Relaxed structures from a DFT study of the reaction SiHCl3(g) → SiCl3* + H* (dissociative adsorption; SiCl3 goes to the Ge atom and H to the Si atom) at neighbouring atoms of two dimers in one row (bare Si and bare Ge) on clean Si(001)-2×1

They can include metastable forms and reference structures, such as a clean host or a free molecule. Learned potentials proposed many of the starting structures, and made any amorphous part.

A slab (Cl3GeH33Si112), relaxed in r2SCAN+rVV10 with the first 64 atoms held:
149
Lattice="15.3748 0 0 0 15.3748 0 0 0 27.5" pbc="T T F"
H 1.922 0.789 6
H 5.766 0.789 6
H 9.609 0.789 6
H 13.453 0.789 6
H 1.922 3.055 6
H 5.766 3.055 6
H 9.609 3.055 6
H 13.453 3.055 6
H 1.922 4.633 6
H 5.766 4.633 6
H 9.609 4.633 6
H 13.453 4.633 6
H 1.922 6.899 6
H 5.766 6.899 6
H 9.609 6.899 6
H 13.453 6.899 6
H 1.922 8.476 6
H 5.766 8.476 6
H 9.609 8.476 6
H 13.453 8.476 6
H 1.922 10.742 6
H 5.766 10.742 6
H 9.609 10.742 6
H 13.453 10.742 6
H 1.922 12.32 6
H 5.766 12.32 6
H 9.609 12.32 6
H 13.453 12.32 6
H 1.922 14.586 6
H 5.766 14.586 6
H 9.609 14.586 6
H 13.453 14.586 6
Si 1.922 1.922 6.968
Si 5.766 1.922 6.968
Si 9.609 1.922 6.968
Si 13.453 1.922 6.968
Si 1.922 5.766 6.968
Si 5.766 5.766 6.968
Si 9.609 5.766 6.968
Si 13.453 5.766 6.968
Si 1.922 9.609 6.968
Si 5.766 9.609 6.968
Si 9.609 9.609 6.968
Si 13.453 9.609 6.968
Si 1.922 13.453 6.968
Si 5.766 13.453 6.968
Si 9.609 13.453 6.968
Si 13.453 13.453 6.968
Si 0 1.922 8.327
Si 3.844 1.922 8.327
Si 7.687 1.922 8.327
Si 11.531 1.922 8.327
Si 0 5.766 8.327
Si 3.844 5.766 8.327
Si 7.687 5.766 8.327
Si 11.531 5.766 8.327
Si 0 9.609 8.327
Si 3.844 9.609 8.327
Si 7.687 9.609 8.327
Si 11.531 9.609 8.327
Si 0 13.453 8.327
Si 3.844 13.453 8.327
Si 7.687 13.453 8.327
Si 11.531 13.453 8.327
Si 3.9 0.004 9.676
Si 7.671 0.001 9.684
Si 11.59 0 9.685
Si 15.355 0.001 9.685
Si 3.863 3.843 9.687
Si 7.627 3.845 9.686
Si 11.542 3.842 9.688
Si 15.315 3.842 9.678
Si 3.903 7.685 9.678
Si 7.668 7.688 9.686
Si 11.584 7.689 9.686
Si 15.357 7.687 9.683
Si 3.863 11.531 9.684
Si 7.641 11.528 9.688
Si 11.555 11.529 9.684
Si 15.317 11.532 9.679
Si 1.95 0.001 10.94
Si 1.892 3.842 10.94
Si 1.95 7.685 10.938
Si 1.894 11.532 10.939
Si 9.635 -0.001 10.95
Si 9.578 3.844 10.957
Si 9.632 7.689 10.954
Si 9.599 11.513 10.955
Si 5.785 0.015 11.127
Si 13.479 0.001 11.143
Si 5.74 3.847 11.147
Si 13.428 3.836 11.132
Si 5.784 7.68 11.135
Si 13.477 7.688 11.135
Si 5.745 11.53 11.134
Si 13.435 11.538 11.136
Si 1.919 1.922 12.268
Si 9.603 1.917 12.289
Si 1.923 5.764 12.267
Si 9.574 5.771 12.272
Si 1.923 9.607 12.261
Si 9.608 9.599 12.292
Si 9.645 13.442 12.256
Si 1.922 13.454 12.267
Si 13.472 5.759 12.53
Si 5.749 9.606 12.535
Si 13.472 9.612 12.536
Si 5.74 13.468 12.518
Si 5.763 1.923 12.555
Si 13.452 1.923 12.553
Si 5.771 5.766 12.558
Si 13.455 13.457 12.552
Si 7.784 13.463 13.716
Si 3.733 1.816 13.804
Si 11.427 1.814 13.817
Si 0.105 2.026 13.806
Si 7.782 2.043 13.831
Si 0.11 5.654 13.803
Si 7.803 5.709 13.804
Si 11.438 5.798 13.759
Si 3.739 5.875 13.802
Si 3.732 9.504 13.794
Si 7.779 9.572 13.763
Si 11.449 9.604 13.784
Si 0.115 9.72 13.8
Si 0.109 13.345 13.803
Si 11.423 13.535 13.793
Si 3.734 13.567 13.801
Si 2.85 3.847 14.538
Si 10.498 3.818 14.544
Si 0.99 7.688 14.533
Si 2.862 11.535 14.537
Si 0.994 15.373 14.539
Si 8.718 0.047 14.558
Si 10.875 11.561 14.932
Si 8.366 7.66 14.997
Si 10.766 7.69 14.959
Ge 8.439 11.535 14.974
Si 8.283 3.875 15.25
Si 3.219 0.002 15.266
Si 0.627 3.841 15.264
Si 3.213 7.692 15.256
Si 0.635 11.532 15.265
Si 10.94 15.362 15.251
H 7.847 7.682 16.394
Cl 5.48 11.092 16.996
Si 7.451 11.676 17.108
Cl 7.492 13.602 17.804
Cl 8.377 10.469 18.469

A slab (Cl3GeH33Si112), relaxed in r2SCAN+rVV10 with the first 64 atoms held:
149
Lattice="15.3748 0 0 0 15.3748 0 0 0 27.5" pbc="T T F"
H 1.922 0.789 6
H 5.766 0.789 6
H 9.609 0.789 6
H 13.453 0.789 6
H 1.922 3.055 6
H 5.766 3.055 6
H 9.609 3.055 6
H 13.453 3.055 6
H 1.922 4.633 6
H 5.766 4.633 6
H 9.609 4.633 6
H 13.453 4.633 6
H 1.922 6.899 6
H 5.766 6.899 6
H 9.609 6.899 6
H 13.453 6.899 6
H 1.922 8.476 6
H 5.766 8.476 6
H 9.609 8.476 6
H 13.453 8.476 6
H 1.922 10.742 6
H 5.766 10.742 6
H 9.609 10.742 6
H 13.453 10.742 6
H 1.922 12.32 6
H 5.766 12.32 6
H 9.609 12.32 6
H 13.453 12.32 6
H 1.922 14.586 6
H 5.766 14.586 6
H 9.609 14.586 6
H 13.453 14.586 6
Si 1.922 1.922 6.968
Si 5.766 1.922 6.968
Si 9.609 1.922 6.968
Si 13.453 1.922 6.968
Si 1.922 5.766 6.968
Si 5.766 5.766 6.968
Si 9.609 5.766 6.968
Si 13.453 5.766 6.968
Si 1.922 9.609 6.968
Si 5.766 9.609 6.968
Si 9.609 9.609 6.968
Si 13.453 9.609 6.968
Si 1.922 13.453 6.968
Si 5.766 13.453 6.968
Si 9.609 13.453 6.968
Si 13.453 13.453 6.968
Si 0 1.922 8.327
Si 3.844 1.922 8.327
Si 7.687 1.922 8.327
Si 11.531 1.922 8.327
Si 0 5.766 8.327
Si 3.844 5.766 8.327
Si 7.687 5.766 8.327
Si 11.531 5.766 8.327
Si 0 9.609 8.327
Si 3.844 9.609 8.327
Si 7.687 9.609 8.327
Si 11.531 9.609 8.327
Si 0 13.453 8.327
Si 3.844 13.453 8.327
Si 7.687 13.453 8.327
Si 11.531 13.453 8.327
Si 3.908 0.001 9.68
Si 11.593 -0.001 9.685
Si 15.359 0 9.685
Si 3.859 3.843 9.684
Si 7.624 3.844 9.682
Si 11.548 3.843 9.684
Si 15.309 3.844 9.682
Si 3.906 7.687 9.68
Si 7.674 7.689 9.688
Si 11.594 7.689 9.683
Si 15.36 7.687 9.684
Si 3.86 11.531 9.685
Si 7.623 11.531 9.682
Si 11.548 11.532 9.685
Si 15.31 11.531 9.68
Si 7.674 15.373 9.687
Si 1.954 0.001 10.939
Si 1.889 3.844 10.939
Si 9.579 3.842 10.939
Si 1.954 7.687 10.941
Si 9.643 7.696 10.949
Si 1.89 11.531 10.937
Si 9.579 11.53 10.94
Si 9.641 15.366 10.952
Si 5.794 0.002 11.139
Si 13.483 0.002 11.14
Si 5.736 3.845 11.14
Si 13.423 3.842 11.142
Si 5.791 7.687 11.138
Si 13.483 7.686 11.138
Si 5.737 11.53 11.142
Si 13.425 11.532 11.138
Si 1.923 1.923 12.266
Si 9.607 1.921 12.271
Si 1.919 5.764 12.268
Si 9.609 5.764 12.263
Si 1.92 9.611 12.266
Si 9.603 9.622 12.28
Si 9.603 13.44 12.281
Si 1.924 13.452 12.264
Si 5.767 1.924 12.547
Si 5.764 5.767 12.548
Si 13.447 5.765 12.548
Si 5.764 9.605 12.546
Si 13.451 9.609 12.541
Si 5.767 13.456 12.545
Si 13.458 13.454 12.545
Si 13.453 1.921 12.552
Si 3.74 1.818 13.801
Si 11.424 1.814 13.803
Si 0.108 2.028 13.804
Si 7.79 2.035 13.807
Si 0.1 5.652 13.8
Si 7.799 5.658 13.785
Si 3.737 5.873 13.804
Si 11.421 5.883 13.802
Si 3.737 9.505 13.801
Si 11.433 9.504 13.804
Si 0.101 9.721 13.797
Si 7.787 9.71 13.8
Si 0.109 13.347 13.801
Si 7.782 13.346 13.812
Si 11.436 13.55 13.802
Si 3.74 13.561 13.799
Si 1.001 0 14.532
Si 8.666 -0.001 14.526
Si 2.855 3.845 14.538
Si 10.542 3.85 14.525
Si 0.974 7.687 14.523
Si 2.854 11.533 14.535
Si 8.646 7.686 14.583
Si 10.567 11.526 14.553
Si 3.192 7.69 15.246
Si 10.889 15.369 15.25
Si 3.224 0.001 15.259
Si 0.63 3.843 15.263
Si 8.323 3.853 15.252
Si 10.912 7.692 15.282
Si 0.628 11.531 15.26
Ge 8.274 11.524 15.401
H 7.777 7.639 16.374
Cl 5.802 5.953 17.575
Si 6.969 7.6 17.645
Cl 5.859 9.286 17.704
Cl 8.265 7.518 19.186

A slab (Cl3GeH33Si112), relaxed in r2SCAN+rVV10 with the first 64 atoms held:
149
Lattice="15.3748 0 0 0 15.3748 0 0 0 27.5" pbc="T T F"
H 1.922 0.789 6
H 5.766 0.789 6
H 9.609 0.789 6
H 13.453 0.789 6
H 1.922 3.055 6
H 5.766 3.055 6
H 9.609 3.055 6
H 13.453 3.055 6
H 1.922 4.633 6
H 5.766 4.633 6
H 9.609 4.633 6
H 13.453 4.633 6
H 1.922 6.899 6
H 5.766 6.899 6
H 9.609 6.899 6
H 13.453 6.899 6
H 1.922 8.476 6
H 5.766 8.476 6
H 9.609 8.476 6
H 13.453 8.476 6
H 1.922 10.742 6
H 5.766 10.742 6
H 9.609 10.742 6
H 13.453 10.742 6
H 1.922 12.32 6
H 5.766 12.32 6
H 9.609 12.32 6
H 13.453 12.32 6
H 1.922 14.586 6
H 5.766 14.586 6
H 9.609 14.586 6
H 13.453 14.586 6
Si 1.922 1.922 6.968
Si 5.766 1.922 6.968
Si 9.609 1.922 6.968
Si 13.453 1.922 6.968
Si 1.922 5.766 6.968
Si 5.766 5.766 6.968
Si 9.609 5.766 6.968
Si 13.453 5.766 6.968
Si 1.922 9.609 6.968
Si 5.766 9.609 6.968
Si 9.609 9.609 6.968
Si 13.453 9.609 6.968
Si 1.922 13.453 6.968
Si 5.766 13.453 6.968
Si 9.609 13.453 6.968
Si 13.453 13.453 6.968
Si 0 1.922 8.327
Si 3.844 1.922 8.327
Si 7.687 1.922 8.327
Si 11.531 1.922 8.327
Si 0 5.766 8.327
Si 3.844 5.766 8.327
Si 7.687 5.766 8.327
Si 11.531 5.766 8.327
Si 0 9.609 8.327
Si 3.844 9.609 8.327
Si 7.687 9.609 8.327
Si 11.531 9.609 8.327
Si 0 13.453 8.327
Si 3.844 13.453 8.327
Si 7.687 13.453 8.327
Si 11.531 13.453 8.327
Si 3.908 0.001 9.68
Si 7.672 -0.001 9.689
Si 11.592 -0.001 9.684
Si 15.359 0.001 9.683
Si 3.86 3.844 9.686
Si 7.623 3.843 9.682
Si 11.549 3.842 9.682
Si 15.31 3.844 9.682
Si 3.909 7.687 9.68
Si 7.674 7.689 9.689
Si 11.594 7.69 9.683
Si 15.36 7.687 9.684
Si 3.86 11.531 9.686
Si 7.621 11.53 9.682
Si 11.545 11.53 9.686
Si 15.31 11.53 9.681
Si 1.954 0.001 10.939
Si 1.89 3.845 10.94
Si 9.581 3.837 10.934
Si 1.955 7.687 10.939
Si 1.89 11.532 10.94
Si 9.575 11.525 10.942
Si 9.644 7.695 10.95
Si 9.641 15.367 10.951
Si 5.791 0.005 11.14
Si 13.482 0.001 11.138
Si 5.736 3.844 11.142
Si 13.423 3.845 11.14
Si 5.792 7.687 11.139
Si 13.483 7.687 11.139
Si 5.736 11.532 11.144
Si 13.424 11.529 11.139
Si 1.918 1.922 12.267
Si 9.607 1.921 12.271
Si 1.923 5.767 12.269
Si 9.617 5.758 12.255
Si 1.919 9.609 12.266
Si 9.601 9.617 12.289
Si 9.603 13.439 12.275
Si 1.921 13.454 12.266
Si 13.452 1.922 12.547
Si 5.768 5.766 12.549
Si 13.45 5.767 12.548
Si 5.765 9.606 12.548
Si 13.452 9.607 12.546
Si 5.762 13.46 12.547
Si 13.457 13.453 12.542
Si 5.765 1.924 12.554
Si 3.732 1.815 13.802
Si 11.426 1.816 13.802
Si 0.103 2.03 13.803
Si 7.791 2.043 13.811
Si 0.103 5.658 13.801
Si 7.808 5.66 13.775
Si 3.741 5.87 13.805
Si 11.422 5.88 13.802
Si 3.737 9.502 13.799
Si 11.433 9.503 13.813
Si 0.103 9.716 13.801
Si 7.78 9.714 13.815
Si 0.106 13.345 13.801
Si 7.783 13.361 13.802
Si 11.435 13.548 13.797
Si 3.736 13.563 13.802
Si 0.985 0.001 14.537
Si 8.678 0.009 14.521
Si 2.845 3.844 14.536
Si 10.547 3.848 14.536
Si 0.984 7.687 14.536
Si 2.853 11.532 14.534
Si 8.658 7.689 14.554
Si 10.567 11.527 14.558
Si 10.901 15.368 15.248
Si 3.209 0.001 15.262
Si 0.621 3.845 15.263
Si 8.322 3.863 15.256
Si 3.21 7.687 15.255
Si 10.9 7.688 15.278
Si 0.629 11.53 15.259
Ge 8.271 11.544 15.396
H 5.701 9.739 16.676
Cl 6.82 7.113 17.082
Si 6.118 8.899 17.807
Cl 7.617 9.796 18.832
Cl 4.558 8.547 19.046

A slab (Cl3GeH33Si112), relaxed in r2SCAN+rVV10 with the first 64 atoms held:
149
Lattice="15.3748 0 0 0 15.3748 0 0 0 27.5" pbc="T T F"
H 1.922 0.789 6
H 5.766 0.789 6
H 9.609 0.789 6
H 13.453 0.789 6
H 1.922 3.055 6
H 5.766 3.055 6
H 9.609 3.055 6
H 13.453 3.055 6
H 1.922 4.633 6
H 5.766 4.633 6
H 9.609 4.633 6
H 13.453 4.633 6
H 1.922 6.899 6
H 5.766 6.899 6
H 9.609 6.899 6
H 13.453 6.899 6
H 1.922 8.476 6
H 5.766 8.476 6
H 9.609 8.476 6
H 13.453 8.476 6
H 1.922 10.742 6
H 5.766 10.742 6
H 9.609 10.742 6
H 13.453 10.742 6
H 1.922 12.32 6
H 5.766 12.32 6
H 9.609 12.32 6
H 13.453 12.32 6
H 1.922 14.586 6
H 5.766 14.586 6
H 9.609 14.586 6
H 13.453 14.586 6
Si 1.922 1.922 6.968
Si 5.766 1.922 6.968
Si 9.609 1.922 6.968
Si 13.453 1.922 6.968
Si 1.922 5.766 6.968
Si 5.766 5.766 6.968
Si 9.609 5.766 6.968
Si 13.453 5.766 6.968
Si 1.922 9.609 6.968
Si 5.766 9.609 6.968
Si 9.609 9.609 6.968
Si 13.453 9.609 6.968
Si 1.922 13.453 6.968
Si 5.766 13.453 6.968
Si 9.609 13.453 6.968
Si 13.453 13.453 6.968
Si 0 1.922 8.327
Si 3.844 1.922 8.327
Si 7.687 1.922 8.327
Si 11.531 1.922 8.327
Si 0 5.766 8.327
Si 3.844 5.766 8.327
Si 7.687 5.766 8.327
Si 11.531 5.766 8.327
Si 0 9.609 8.327
Si 3.844 9.609 8.327
Si 7.687 9.609 8.327
Si 11.531 9.609 8.327
Si 0 13.453 8.327
Si 3.844 13.453 8.327
Si 7.687 13.453 8.327
Si 11.531 13.453 8.327
Si 3.907 0.001 9.681
Si 7.671 -0.001 9.689
Si 11.59 -0.001 9.685
Si 15.358 0 9.683
Si 3.861 3.843 9.686
Si 7.623 3.844 9.684
Si 11.546 3.843 9.684
Si 15.309 3.844 9.68
Si 3.909 7.686 9.68
Si 7.674 7.689 9.689
Si 11.594 7.689 9.682
Si 15.36 7.687 9.684
Si 3.861 11.531 9.685
Si 7.623 11.531 9.683
Si 11.549 11.532 9.683
Si 15.312 11.53 9.68
Si 1.952 0 10.939
Si 1.889 3.844 10.938
Si 9.579 3.845 10.942
Si 1.956 7.686 10.938
Si 9.644 7.697 10.949
Si 1.891 11.53 10.94
Si 9.582 11.532 10.937
Si 9.638 15.37 10.954
Si 5.791 0.004 11.142
Si 13.481 0 11.137
Si 5.737 3.844 11.145
Si 13.423 3.844 11.139
Si 5.792 7.685 11.139
Si 13.483 7.686 11.137
Si 5.737 11.532 11.144
Si 13.426 11.528 11.137
Si 1.916 1.922 12.266
Si 9.605 1.924 12.274
Si 1.921 5.765 12.266
Si 9.609 5.768 12.266
Si 1.925 9.607 12.266
Si 9.608 9.625 12.276
Si 9.6 13.441 12.278
Si 1.92 13.453 12.265
Si 13.45 1.921 12.545
Si 13.45 5.766 12.545
Si 5.767 9.605 12.546
Si 13.454 9.606 12.543
Si 5.761 13.459 12.548
Si 13.455 13.45 12.54
Si 5.764 1.924 12.556
Si 5.766 5.766 12.552
Si 3.729 1.816 13.803
Si 11.427 1.813 13.802
Si 0.1 2.03 13.8
Si 7.792 2.039 13.816
Si 0.103 5.656 13.799
Si 7.805 5.663 13.79
Si 3.735 5.871 13.803
Si 11.424 5.875 13.798
Si 3.74 9.501 13.802
Si 11.436 9.498 13.808
Si 0.106 9.711 13.797
Si 7.797 9.708 13.787
Si 0.103 13.343 13.798
Si 7.78 13.355 13.809
Si 11.432 13.54 13.796
Si 3.733 13.563 13.802
Si 0.978 -0.001 14.535
Si 8.679 0.004 14.525
Si 2.84 3.845 14.537
Si 10.549 3.846 14.536
Si 0.989 7.684 14.536
Si 2.852 11.53 14.534
Si 8.629 7.691 14.619
Si 10.563 11.518 14.555
Si 10.903 15.363 15.245
Si 3.201 0.001 15.259
Si 0.614 3.844 15.264
Si 8.328 3.859 15.259
Si 3.215 7.687 15.262
Si 10.918 7.681 15.278
Si 0.627 11.527 15.254
Ge 8.263 11.526 15.389
Cl 7.357 7.705 17.01
H 9.582 9.494 17.482
Si 8.692 8.661 18.291
Cl 9.708 7.241 19.303
Cl 7.583 9.784 19.553
